Relaxed structures from a DFT study of interstitial Pt inside the layer in free-standing monolayer 2H-MoS2

They can include metastable forms and reference structures, such as a clean host or a free molecule. Learned potentials proposed many of the starting structures, and made any amorphous part.

A slab (Mo36PtS72, charge -2), relaxed in r2SCAN+rVV10:
109
Lattice="19.0338 0 0 -9.5169 16.4837 0 0 0 19" pbc="T T F"
S 15.241 2.186 7.43
Pt 17.075 1.13 7.846
S 12.556 1.8 8.296
S 0.175 1.935 8.259
S -1.552 4.681 8.275
S 14.236 4.709 8.296
S 7.928 15.363 8.258
S 4.686 15.487 8.276
S 3.232 1.84 8.409
S 6.353 1.834 8.433
S 9.476 1.821 8.396
S 1.627 4.615 8.419
S 7.925 4.582 8.445
S 11.074 4.595 8.395
S 3.187 7.336 8.446
S 9.51 7.329 8.445
S -3.165 7.384 8.37
S 0.018 7.372 8.399
S 12.677 7.366 8.397
S -4.759 10.09 8.41
S -1.586 10.094 8.41
S 1.583 10.074 8.427
S 4.757 10.055 8.446
S 11.104 10.064 8.433
S -6.331 12.807 8.408
S -3.173 12.82 8.414
S -0.018 12.809 8.41
S 3.141 12.782 8.399
S 6.334 12.766 8.419
S 9.539 12.763 8.408
S -7.897 15.548 8.357
S 1.539 15.532 8.369
S -4.741 15.562 8.408
S -1.601 15.56 8.41
S 4.773 4.589 8.452
S 6.349 7.323 8.462
S 7.928 10.055 8.452
Mo 14.232 2.772 9.68
Mo -1.456 2.9 9.832
Mo 6.278 16.294 9.831
Mo -9.513 16.48 9.838
Mo 11.083 2.736 9.922
Mo -3.151 5.517 9.867
Mo -0.011 5.536 9.932
Mo 12.689 5.517 9.922
Mo -7.92 13.728 9.945
Mo 4.716 13.724 9.931
Mo -6.332 16.478 9.945
Mo 3.162 16.453 9.867
Mo 4.78 2.747 9.994
Mo 7.934 2.743 9.988
Mo 1.641 2.754 9.957
Mo 3.181 5.509 9.998
Mo 6.353 5.491 10.013
Mo 9.52 5.492 9.988
Mo 4.76 8.241 10.012
Mo 7.938 8.236 10.013
Mo 11.108 8.24 9.988
Mo -4.752 8.255 9.953
Mo -1.584 8.263 9.954
Mo 1.587 8.256 9.986
Mo -6.338 10.988 9.977
Mo -3.173 10.993 9.972
Mo -0.007 10.993 9.977
Mo 3.16 10.98 9.986
Mo 6.336 10.974 9.998
Mo 9.527 10.969 9.994
Mo -4.755 13.734 9.967
Mo -1.591 13.734 9.972
Mo 1.568 13.723 9.954
Mo 7.952 13.684 9.956
Mo -3.169 16.478 9.977
Mo -0.009 16.471 9.953
S 15.894 1.812 11.126
S -0.007 1.817 11.407
S 12.765 1.838 11.372
S 14.307 4.509 11.372
S 7.939 15.58 11.407
S 3.18 1.815 11.526
S 6.357 1.818 11.546
S 9.543 1.817 11.516
S -1.594 4.606 11.467
S 1.565 4.585 11.513
S 11.141 4.556 11.501
S -3.169 7.301 11.481
S -0.014 7.334 11.518
S 12.715 7.309 11.516
S -4.752 10.068 11.526
S -1.593 10.074 11.528
S 1.573 10.08 11.543
S 11.12 10.068 11.546
S -6.348 12.831 11.52
S -3.176 12.822 11.528
S -0.004 12.826 11.528
S 3.158 12.828 11.518
S 6.328 12.835 11.512
S 9.534 12.821 11.526
S -7.973 15.592 11.451
S -4.769 15.565 11.52
S -1.579 15.564 11.526
S 1.609 15.577 11.481
S 4.73 15.561 11.466
S 4.757 4.574 11.559
S 7.949 4.567 11.555
S 3.162 7.332 11.557
S 6.348 7.323 11.57
S 9.536 7.315 11.555
S 4.747 10.079 11.557
S 7.934 10.077 11.559

A slab (Mo36PtS72, charge -2, net moment 2 μB), relaxed in r2SCAN+rVV10:
109
Lattice="19.0338 0 0 -9.5169 16.4837 0 0 0 19" pbc="T T F"
S 15.196 2.218 7.385
Pt 17.029 1.158 7.874
S 0.138 1.912 8.341
S 7.931 15.409 8.341
S 9.479 1.825 8.444
S 12.569 1.801 8.351
S 11.072 4.598 8.434
S -1.55 4.658 8.369
S 14.243 4.7 8.351
S -3.164 7.38 8.425
S 12.677 7.364 8.444
S -7.897 15.549 8.4
S 1.544 15.535 8.426
S 4.709 15.498 8.369
S 3.216 1.84 8.462
S 6.347 1.835 8.477
S 1.62 4.604 8.482
S 4.766 4.589 8.498
S 7.919 4.585 8.486
S 3.183 7.334 8.499
S 6.344 7.328 8.507
S 9.506 7.335 8.486
S 0.018 7.362 8.462
S -4.758 10.091 8.457
S -1.583 10.091 8.463
S 1.587 10.074 8.483
S 4.757 10.062 8.499
S 7.926 10.063 8.498
S 11.102 10.071 8.477
S -6.332 12.812 8.453
S -3.171 12.821 8.46
S -0.012 12.811 8.463
S 3.151 12.788 8.462
S 6.341 12.78 8.483
S 9.532 12.78 8.462
S -4.744 15.563 8.452
S -1.601 15.56 8.457
Mo 14.243 2.767 9.737
Mo -1.48 2.87 9.933
Mo -3.158 5.518 9.93
Mo 6.292 16.332 9.933
Mo -9.499 16.474 9.897
Mo 3.16 16.461 9.93
Mo 1.639 2.746 10.024
Mo 4.775 2.747 10.04
Mo 7.931 2.743 10.029
Mo 11.081 2.747 9.968
Mo -0.005 5.532 10.004
Mo 9.518 5.495 10.028
Mo 12.679 5.516 9.969
Mo 11.107 8.245 10.03
Mo -4.757 8.258 10
Mo -1.585 8.262 10.01
Mo 1.587 8.255 10.043
Mo -6.338 10.992 10.022
Mo -3.173 10.995 10.019
Mo -0.005 10.993 10.031
Mo 3.163 10.983 10.043
Mo 9.526 10.976 10.04
Mo -7.917 13.732 9.996
Mo -4.755 13.735 10.013
Mo -1.591 13.736 10.019
Mo 1.571 13.727 10.01
Mo 4.725 13.724 10.004
Mo 7.959 13.693 10.024
Mo -6.333 16.476 9.996
Mo -3.171 16.478 10.022
Mo -0.012 16.476 10
Mo 3.182 5.507 10.052
Mo 6.347 5.494 10.056
Mo 4.758 8.243 10.062
Mo 7.933 8.241 10.056
Mo 6.34 10.976 10.052
S 15.866 1.83 11.25
S 12.759 1.849 11.425
S 14.296 4.511 11.425
S -0.001 1.816 11.492
S -1.601 4.613 11.538
S 11.131 4.564 11.547
S -3.177 7.308 11.535
S -7.961 15.586 11.513
S 1.601 15.583 11.535
S 4.723 15.566 11.538
S 7.944 15.578 11.493
S 3.189 1.809 11.579
S 6.356 1.819 11.589
S 9.54 1.824 11.558
S 1.57 4.584 11.576
S 4.76 4.573 11.607
S 7.947 4.569 11.594
S -0.014 7.339 11.58
S 3.164 7.332 11.612
S 6.349 7.324 11.615
S 9.534 7.318 11.594
S 12.708 7.311 11.558
S -4.754 10.072 11.572
S -1.596 10.077 11.579
S 1.573 10.082 11.598
S 4.75 10.079 11.612
S 7.937 10.076 11.607
S 11.12 10.071 11.589
S -6.345 12.831 11.568
S -3.176 12.824 11.575
S -0.007 12.829 11.579
S 3.155 12.828 11.58
S 6.333 12.833 11.576
S 9.545 12.819 11.579
S -4.766 15.564 11.568
S -1.582 15.567 11.572

A slab (Mo36PtS72, charge -2, net moment 2 μB), relaxed in r2SCAN+rVV10:
109
Lattice="19.0338 0 0 -9.5169 16.4837 0 0 0 19" pbc="T T F"
Pt -9.517 16.482 7.27
S 0.001 1.941 8.486
S -7.835 15.512 8.485
S 7.836 15.513 8.484
S 3.185 1.838 8.584
S 6.353 1.831 8.612
S 9.518 1.831 8.62
S 12.682 1.832 8.612
S 15.849 1.839 8.583
S -1.592 4.603 8.596
S 1.593 4.603 8.596
S 4.763 4.585 8.612
S 7.932 4.579 8.621
S 11.103 4.579 8.621
S 14.271 4.585 8.612
S -3.171 7.332 8.619
S 0 7.336 8.617
S 3.172 7.332 8.619
S 6.344 7.326 8.62
S 9.517 7.325 8.621
S 12.689 7.326 8.62
S -4.753 10.07 8.619
S -1.585 10.074 8.623
S 1.585 10.074 8.623
S 4.753 10.071 8.619
S 7.927 10.066 8.612
S 11.106 10.066 8.612
S -6.326 12.802 8.596
S -3.163 12.815 8.616
S 0 12.819 8.623
S 3.163 12.815 8.617
S 6.326 12.802 8.596
S 9.517 12.806 8.583
S -4.733 15.56 8.596
S -1.58 15.564 8.619
S 1.582 15.564 8.619
S 4.734 15.561 8.596
Mo 0.001 0 10.076
Mo -1.59 2.758 10.131
Mo 1.59 2.759 10.131
Mo -7.923 13.727 10.131
Mo 7.923 13.727 10.131
Mo -6.333 16.48 10.131
Mo 6.334 16.482 10.131
Mo 6.349 -0.001 10.166
Mo 12.686 -0.001 10.166
Mo 4.763 2.749 10.158
Mo 7.931 2.746 10.172
Mo 11.103 2.746 10.172
Mo 14.272 2.749 10.158
Mo -3.173 5.498 10.166
Mo 0 5.497 10.159
Mo 3.174 5.497 10.166
Mo 6.344 5.495 10.172
Mo 9.517 5.494 10.175
Mo 12.69 5.495 10.172
Mo -4.757 8.242 10.174
Mo -1.585 8.243 10.175
Mo 1.586 8.243 10.175
Mo 4.757 8.242 10.175
Mo 7.93 8.242 10.172
Mo 11.104 8.242 10.172
Mo -6.342 10.986 10.165
Mo -3.171 10.989 10.174
Mo 0 10.989 10.178
Mo 3.171 10.989 10.175
Mo 6.342 10.986 10.166
Mo 9.517 10.984 10.158
Mo -4.756 13.734 10.159
Mo -1.585 13.735 10.175
Mo 1.585 13.735 10.175
Mo 4.756 13.735 10.159
Mo 0.001 16.482 10.175
S 0 1.803 11.644
S -7.955 15.582 11.644
S 7.956 15.582 11.644
S 3.162 1.824 11.69
S 6.339 1.83 11.719
S 9.517 1.832 11.727
S 12.696 1.83 11.719
S 15.873 1.825 11.69
S -1.584 4.566 11.708
S 1.585 4.567 11.708
S 4.755 4.573 11.719
S 7.929 4.577 11.726
S 11.106 4.577 11.726
S 14.279 4.574 11.719
S -3.17 7.322 11.726
S 0 7.32 11.724
S 3.17 7.322 11.726
S 6.345 7.325 11.727
S 9.517 7.328 11.726
S 12.689 7.325 11.727
S -4.761 10.076 11.726
S -1.588 10.072 11.73
S 1.588 10.072 11.73
S 4.761 10.076 11.726
S 7.933 10.079 11.719
S 11.101 10.079 11.719
S -6.354 12.828 11.708
S -3.177 12.823 11.724
S 0 12.822 11.73
S 3.177 12.823 11.724
S 6.354 12.828 11.709
S 9.517 12.833 11.69
S -4.769 15.572 11.708
S -1.59 15.567 11.726
S 1.591 15.568 11.726
S 4.771 15.572 11.708

A slab (Mo36PtS72, charge -2), relaxed in HSE06:
109
Lattice="18.902 0 0 -9.451 16.3696 0 0 0 19" pbc="T T F"
Pt 0 0.001 7.273
S 0 1.947 8.485
S -7.764 15.396 8.485
S 7.764 15.396 8.485
S 3.164 1.826 8.59
S 6.313 1.822 8.623
S 9.451 1.82 8.637
S 12.589 1.822 8.622
S 15.738 1.827 8.59
S 7.877 4.548 8.636
S 11.025 4.548 8.636
S -1.587 4.583 8.602
S 1.587 4.583 8.602
S 4.734 4.556 8.623
S 14.168 4.556 8.622
S -3.151 7.284 8.633
S 0 7.289 8.631
S 3.151 7.284 8.633
S 6.302 7.275 8.637
S 9.451 7.274 8.636
S 12.6 7.275 8.637
S -4.718 9.999 8.633
S -1.574 10.004 8.639
S 1.574 10.004 8.639
S 4.719 9.999 8.633
S 7.872 9.992 8.623
S 11.03 9.992 8.623
S -6.275 12.704 8.602
S -3.138 12.725 8.63
S 0 12.73 8.639
S 3.138 12.725 8.63
S 6.275 12.704 8.602
S 9.451 12.717 8.59
S -4.688 15.452 8.602
S -1.568 15.457 8.633
S 1.568 15.457 8.633
S 4.688 15.452 8.602
Mo 0 0 10.039
Mo -1.565 2.742 10.116
Mo 1.565 2.742 10.116
Mo -7.859 13.644 10.116
Mo 7.859 13.644 10.116
Mo -6.294 16.354 10.116
Mo 6.294 16.354 10.116
Mo 6.306 0.004 10.168
Mo 12.596 0.004 10.168
Mo 4.74 2.737 10.159
Mo 7.872 2.729 10.178
Mo 11.03 2.729 10.178
Mo 14.162 2.737 10.159
Mo 0 5.457 10.159
Mo 3.156 5.46 10.168
Mo 6.299 5.453 10.178
Mo 9.451 5.457 10.181
Mo 12.603 5.453 10.178
Mo 15.746 5.46 10.168
Mo -4.721 8.187 10.182
Mo -1.579 8.187 10.181
Mo 1.579 8.187 10.181
Mo 4.721 8.187 10.182
Mo 7.878 8.188 10.178
Mo 11.024 8.188 10.178
Mo -3.15 10.909 10.181
Mo 0 10.913 10.185
Mo 3.151 10.909 10.181
Mo 6.301 10.907 10.168
Mo 9.451 10.897 10.159
Mo 12.601 10.907 10.168
Mo -4.725 13.641 10.159
Mo -1.572 13.644 10.181
Mo 1.572 13.644 10.18
Mo 4.725 13.641 10.159
Mo 0 16.365 10.182
S 0 1.777 11.619
S -7.912 15.481 11.62
S 7.912 15.481 11.619
S 3.133 1.809 11.666
S 6.294 1.818 11.714
S 9.451 1.822 11.723
S 12.608 1.818 11.714
S 15.769 1.809 11.665
S -1.573 4.528 11.695
S 1.573 4.528 11.695
S 4.722 4.542 11.715
S 7.873 4.546 11.724
S 11.029 4.546 11.723
S 14.18 4.542 11.714
S -3.148 7.269 11.723
S 0 7.268 11.718
S 3.149 7.269 11.723
S 6.303 7.274 11.723
S 9.451 7.278 11.723
S 12.599 7.274 11.723
S -4.73 10.009 11.723
S -1.577 10.002 11.727
S 1.578 10.002 11.727
S 4.731 10.009 11.723
S 7.879 10.01 11.714
S 11.024 10.01 11.714
S -6.316 12.743 11.695
S -3.157 12.736 11.718
S 0 12.735 11.727
S 3.157 12.736 11.718
S 6.316 12.743 11.695
S 9.451 12.752 11.665
S -4.742 15.468 11.695
S -1.582 15.462 11.723
S 1.582 15.462 11.723
S 4.742 15.468 11.695

A slab (Mo36PtS72, charge -2), relaxed in HSE06:
109
Lattice="18.902 0 0 -9.451 16.3696 0 0 0 19" pbc="T T F"
S 1.634 4.716 7.909
S -1.563 4.804 7.881
S 3.175 7.331 7.942
S -3.16 7.362 7.939
S 0.015 7.37 7.944
S -4.717 10.011 7.943
S -1.579 10.024 7.936
S 1.55 10.004 7.935
S 4.701 9.979 7.942
S 3.05 12.645 7.938
S 6.196 12.648 7.936
S -6.236 12.699 7.928
S -3.119 12.705 7.944
S -0.03 12.7 7.934
S 4.436 15.287 7.863
S -4.544 15.403 7.897
S -1.537 15.433 7.936
S 1.481 15.407 7.935
S 15.842 1.723 8.017
S 6.357 1.822 7.958
S 9.478 1.816 7.952
S 12.618 1.782 7.965
S 3.239 1.863 7.99
S 0.019 2.058 7.959
S 11.061 4.538 7.959
S 14.221 4.54 7.968
S 4.767 4.584 7.958
S 7.912 4.554 7.955
S 6.326 7.283 7.95
S 9.473 7.274 7.954
S 12.613 7.271 7.954
S 7.869 9.993 7.957
S 11.038 10.002 7.96
S 9.429 12.725 7.975
S 7.603 15.318 7.976
S -7.675 15.374 7.997
Pt 0.972 0.475 9.501
Mo 17.503 0.693 9.501
Mo 7.92 2.733 9.5
Mo 11.052 2.711 9.5
Mo 14.207 2.697 9.5
Mo 4.797 2.763 9.5
Mo 1.669 3.006 9.501
Mo -1.573 3.145 9.501
Mo 3.185 5.548 9.5
Mo 6.339 5.477 9.5
Mo 9.484 5.457 9.5
Mo 12.636 5.452 9.5
Mo -3.123 5.583 9.5
Mo 0.035 5.589 9.5
Mo -4.726 8.217 9.5
Mo -1.579 8.246 9.5
Mo 1.587 8.23 9.5
Mo 4.741 8.194 9.5
Mo 7.893 8.18 9.5
Mo 11.042 8.182 9.5
Mo -6.263 10.91 9.5
Mo -3.139 10.905 9.5
Mo -0.016 10.908 9.5
Mo 3.105 10.866 9.5
Mo 6.248 10.871 9.5
Mo 9.447 10.902 9.5
Mo -7.798 13.504 9.5
Mo 4.577 13.536 9.5
Mo 7.751 13.49 9.5
Mo -4.654 13.619 9.5
Mo -1.561 13.618 9.5
Mo 1.505 13.592 9.5
Mo 5.842 16.09 9.5
Mo -5.971 16.288 9.5
Mo -3.057 16.336 9.5
Mo 3.019 16.275 9.5
Mo -0.015 16.351 9.5
S 15.841 1.723 10.984
S 6.357 1.822 11.042
S 9.478 1.816 11.048
S 12.618 1.782 11.035
S 3.239 1.862 11.01
S 0.019 2.058 11.043
S 11.061 4.538 11.042
S 14.221 4.54 11.032
S 4.767 4.584 11.043
S 7.912 4.554 11.045
S 9.473 7.274 11.047
S 12.613 7.271 11.046
S 7.869 9.993 11.043
S 11.038 10.002 11.04
S 9.429 12.726 11.025
S 7.603 15.318 11.024
S -7.675 15.374 11.005
S 1.634 4.716 11.092
S -1.563 4.804 11.12
S 3.175 7.331 11.058
S 6.326 7.283 11.05
S -3.16 7.362 11.061
S 0.014 7.37 11.056
S -4.717 10.011 11.057
S -1.579 10.024 11.064
S 1.55 10.004 11.065
S 4.701 9.98 11.058
S 3.05 12.645 11.062
S 6.196 12.648 11.064
S -6.236 12.699 11.072
S -3.119 12.705 11.056
S -0.03 12.7 11.066
S 4.436 15.287 11.137
S -4.543 15.402 11.103
S -1.537 15.433 11.064
S 1.481 15.407 11.065

A slab (Mo36PtS72), relaxed in r2SCAN+rVV10:
109
Lattice="19.0338 0 0 -9.5169 16.4837 0 0 0 19" pbc="T T F"
Pt 9.513 16.482 7.314
S 0 1.98 8.445
S -7.802 15.494 8.444
S 7.8 15.493 8.443
S 3.189 1.84 8.528
S 15.846 1.841 8.53
S -1.597 4.612 8.545
S 1.597 4.612 8.544
S -6.32 12.794 8.543
S 6.321 12.794 8.545
S 9.517 12.802 8.529
S -4.723 15.56 8.543
S 4.724 15.561 8.545
S 6.357 1.831 8.557
S 9.518 1.83 8.567
S 12.678 1.832 8.558
S 4.765 4.589 8.557
S 7.934 4.58 8.565
S 11.101 4.58 8.566
S 14.27 4.589 8.558
S -3.173 7.335 8.567
S 0 7.339 8.565
S 3.174 7.336 8.567
S 6.344 7.327 8.567
S 9.517 7.323 8.566
S 12.691 7.327 8.567
S -4.75 10.067 8.567
S -1.583 10.075 8.572
S 1.584 10.075 8.572
S 4.751 10.068 8.567
S 7.925 10.063 8.557
S 11.109 10.063 8.557
S -3.161 12.814 8.564
S 0.001 12.818 8.572
S 3.162 12.814 8.566
S -1.576 15.564 8.567
S 1.578 15.564 8.568
Mo 0 0 10.024
Mo 3.194 0.003 10.075
Mo 6.352 -0.001 10.115
Mo 9.517 0 10.126
Mo 12.682 -0.001 10.117
Mo 15.841 0.003 10.076
Mo 4.763 2.749 10.1
Mo 7.933 2.748 10.12
Mo 11.102 2.748 10.121
Mo 14.271 2.75 10.102
Mo 1.6 2.764 10.075
Mo 17.435 2.764 10.076
Mo -3.175 5.501 10.116
Mo 0.001 5.5 10.109
Mo 3.176 5.501 10.115
Mo 6.346 5.495 10.12
Mo 9.517 5.494 10.123
Mo 12.688 5.496 10.121
Mo -4.758 8.242 10.126
Mo -1.586 8.244 10.127
Mo 1.587 8.244 10.126
Mo 4.759 8.242 10.125
Mo 7.931 8.24 10.12
Mo 11.103 8.24 10.12
Mo -6.34 10.983 10.115
Mo -3.17 10.988 10.126
Mo 0 10.989 10.13
Mo 3.171 10.988 10.127
Mo 6.34 10.983 10.116
Mo 9.517 10.984 10.101
Mo -4.753 13.733 10.108
Mo -1.584 13.735 10.126
Mo 1.585 13.735 10.127
Mo 4.753 13.733 10.109
Mo 7.923 13.717 10.076
Mo 11.111 13.717 10.075
S 0.001 1.804 11.586
S 3.167 1.827 11.639
S 15.869 1.828 11.641
S 9.517 12.828 11.64
S -7.953 15.581 11.586
S 7.955 15.582 11.586
S 6.339 1.833 11.669
S 9.517 1.833 11.679
S 12.696 1.833 11.67
S -1.585 4.57 11.66
S 1.586 4.57 11.659
S 4.757 4.572 11.668
S 7.93 4.578 11.678
S 11.104 4.579 11.678
S 14.277 4.573 11.67
S -3.172 7.324 11.681
S 0 7.32 11.678
S 3.173 7.323 11.68
S 6.347 7.325 11.679
S 9.517 7.327 11.678
S 12.687 7.325 11.679
S -4.76 10.074 11.68
S -1.587 10.073 11.685
S 1.587 10.073 11.686
S 4.761 10.074 11.681
S 7.936 10.078 11.669
S 11.099 10.078 11.668
S -6.351 12.826 11.659
S -3.177 12.823 11.677
S 0 12.821 11.685
S 3.177 12.823 11.679
S 6.352 12.826 11.66
S -4.766 15.571 11.658
S -1.588 15.569 11.68
S 1.588 15.569 11.681
S 4.767 15.571 11.66

A slab (Mo36PtS72), relaxed in HSE06:
109
Lattice="18.902 0 0 -9.451 16.3696 0 0 0 19" pbc="T T F"
Pt -0.001 -0.001 7.3
S 0 1.968 8.471
S -7.747 15.385 8.471
S 7.746 15.385 8.471
S 3.171 1.831 8.555
S 6.315 1.819 8.588
S 9.451 1.817 8.599
S 12.588 1.819 8.588
S 15.731 1.83 8.556
S 7.879 4.549 8.599
S 11.024 4.548 8.599
S -1.587 4.582 8.571
S 1.587 4.582 8.571
S 4.733 4.559 8.588
S 14.169 4.558 8.588
S -3.152 7.285 8.598
S 0 7.289 8.595
S 3.152 7.286 8.597
S 6.3 7.276 8.599
S 9.451 7.272 8.599
S 12.603 7.276 8.599
S -4.717 9.997 8.597
S -1.572 10.005 8.603
S 1.573 10.005 8.603
S 4.718 9.997 8.598
S 7.87 9.991 8.588
S 11.033 9.991 8.588
S -6.276 12.704 8.571
S -3.138 12.725 8.595
S 0 12.729 8.603
S 3.139 12.725 8.595
S 6.276 12.704 8.572
S 9.451 12.708 8.555
S -4.689 15.453 8.571
S -1.565 15.456 8.598
S 1.566 15.456 8.598
S 4.689 15.453 8.572
Mo 0 0 10.018
Mo 3.171 0.004 10.091
Mo 6.308 -0.001 10.137
Mo 9.451 0 10.149
Mo 12.594 -0.001 10.138
Mo 15.731 0.004 10.092
Mo 1.589 2.744 10.091
Mo 4.731 2.731 10.122
Mo 7.878 2.729 10.145
Mo 11.025 2.729 10.145
Mo 14.172 2.731 10.123
Mo 17.313 2.744 10.092
Mo -3.153 5.463 10.137
Mo 0 5.462 10.128
Mo 3.153 5.463 10.137
Mo 6.302 5.457 10.144
Mo 9.451 5.456 10.148
Mo 12.6 5.457 10.145
Mo -4.725 8.185 10.149
Mo -1.575 8.187 10.149
Mo 1.576 8.187 10.149
Mo 4.726 8.185 10.149
Mo 7.876 8.183 10.145
Mo 11.027 8.183 10.144
Mo -6.296 10.907 10.137
Mo -3.148 10.912 10.149
Mo 3.149 10.912 10.149
Mo 6.297 10.907 10.137
Mo 9.451 10.907 10.123
Mo -4.721 13.638 10.128
Mo -1.573 13.64 10.149
Mo 1.574 13.64 10.149
Mo 4.721 13.638 10.129
Mo 7.869 13.621 10.092
Mo 11.034 13.621 10.091
Mo 0 10.913 10.153
S 0 1.784 11.587
S 3.142 1.814 11.649
S 9.451 12.741 11.65
S -7.905 15.477 11.587
S 7.906 15.477 11.587
S 6.294 1.82 11.683
S 9.451 1.82 11.695
S 12.608 1.82 11.684
S 15.76 1.814 11.65
S -1.573 4.535 11.67
S 1.574 4.535 11.67
S 4.723 4.54 11.683
S 7.875 4.546 11.694
S 11.027 4.546 11.695
S 14.179 4.541 11.684
S -3.15 7.272 11.695
S 0 7.268 11.691
S 3.15 7.272 11.695
S 6.302 7.274 11.695
S 9.451 7.276 11.694
S 12.6 7.275 11.695
S -4.728 10.005 11.695
S -1.576 10.003 11.7
S 1.576 10.003 11.7
S 4.728 10.005 11.695
S 7.88 10.009 11.683
S 11.022 10.009 11.683
S -6.31 12.739 11.669
S -3.157 12.735 11.691
S 0 12.733 11.7
S 3.157 12.735 11.691
S 6.31 12.739 11.67
S -4.736 15.464 11.669
S -1.578 15.461 11.695
S 1.578 15.461 11.695
S 4.737 15.464 11.67

A slab (Mo36PtS72, charge +2), relaxed in HSE06:
109
Lattice="18.902 0 0 -9.451 16.3696 0 0 0 19" pbc="T T F"
S 6.389 1.849 7.947
S 9.473 1.838 7.947
S 0.049 1.897 7.944
S 1.647 4.616 7.933
S 4.8 4.593 7.948
S 7.922 4.587 7.948
S -1.554 4.706 7.873
S -3.165 7.303 7.949
S 0.023 7.304 7.946
S 3.188 7.296 7.947
S 6.342 7.311 7.946
S 9.471 7.313 7.947
S 12.6 7.294 7.949
S -4.722 10.005 7.945
S -1.578 9.982 7.942
S 1.553 9.97 7.939
S 4.717 9.988 7.945
S 3.038 12.632 7.931
S -3.108 12.693 7.939
S -0.029 12.684 7.936
S 4.38 15.301 7.853
S -7.507 15.405 7.922
S -4.495 15.422 7.908
S -1.524 15.438 7.935
S 1.468 15.418 7.936
S 7.464 15.372 7.89
S 15.801 1.747 8.018
S 12.578 1.817 7.955
S 3.29 1.869 7.974
S 14.18 4.536 7.959
S 11.041 4.574 7.95
S 7.892 10.044 7.953
S 11.022 10.044 7.953
S -6.234 12.719 7.953
S 6.207 12.696 7.966
S 9.436 12.829 7.97
Mo 6.423 0.003 9.5
Pt 0.915 0.266 9.5
Mo 17.437 0.623 9.5
Mo 11.033 2.747 9.5
Mo 14.152 2.713 9.5
Mo 4.839 2.78 9.5
Mo 7.932 2.765 9.5
Mo 1.675 2.869 9.5
Mo -1.546 3.069 9.5
Mo -3.143 5.494 9.5
Mo 0.042 5.506 9.5
Mo 3.209 5.493 9.5
Mo 6.356 5.502 9.5
Mo 9.481 5.496 9.5
Mo 12.614 5.474 9.5
Mo -4.732 8.201 9.5
Mo -1.572 8.185 9.5
Mo 1.592 8.184 9.5
Mo 4.754 8.193 9.5
Mo 7.904 8.224 9.5
Mo 11.033 8.219 9.5
Mo -6.283 10.919 9.5
Mo -3.138 10.892 9.5
Mo -0.015 10.88 9.5
Mo 3.108 10.857 9.5
Mo 6.276 10.9 9.5
Mo 9.455 10.978 9.5
Mo 4.545 13.55 9.5
Mo -4.628 13.627 9.5
Mo -1.559 13.614 9.5
Mo 1.506 13.588 9.5
Mo 7.761 13.646 9.5
Mo -7.779 13.653 9.5
Mo 5.779 16.084 9.5
Mo -5.954 16.32 9.5
Mo 2.994 16.327 9.5
Mo -0.017 16.368 9.5
S 15.801 1.747 10.983
S 12.578 1.817 11.045
S 3.29 1.869 11.027
S 14.18 4.536 11.04
S 11.041 4.574 11.05
S 7.892 10.044 11.047
S 11.022 10.044 11.048
S -6.234 12.719 11.048
S 6.207 12.696 11.034
S 9.436 12.829 11.031
S 6.389 1.849 11.053
S 9.473 1.838 11.053
S 0.049 1.898 11.057
S 1.647 4.616 11.067
S 4.8 4.593 11.052
S 7.922 4.587 11.052
S -1.554 4.706 11.127
S -3.165 7.303 11.052
S 0.022 7.304 11.054
S 3.188 7.296 11.053
S 6.342 7.311 11.054
S 9.472 7.312 11.053
S 12.6 7.294 11.051
S -4.722 10.005 11.055
S -1.578 9.982 11.058
S 1.553 9.97 11.061
S 4.717 9.988 11.055
S 3.038 12.632 11.069
S -3.108 12.693 11.061
S -0.029 12.684 11.064
S 4.38 15.301 11.147
S -7.507 15.405 11.079
S -4.495 15.422 11.093
S -1.524 15.438 11.066
S 1.468 15.418 11.064
S 7.464 15.372 11.111
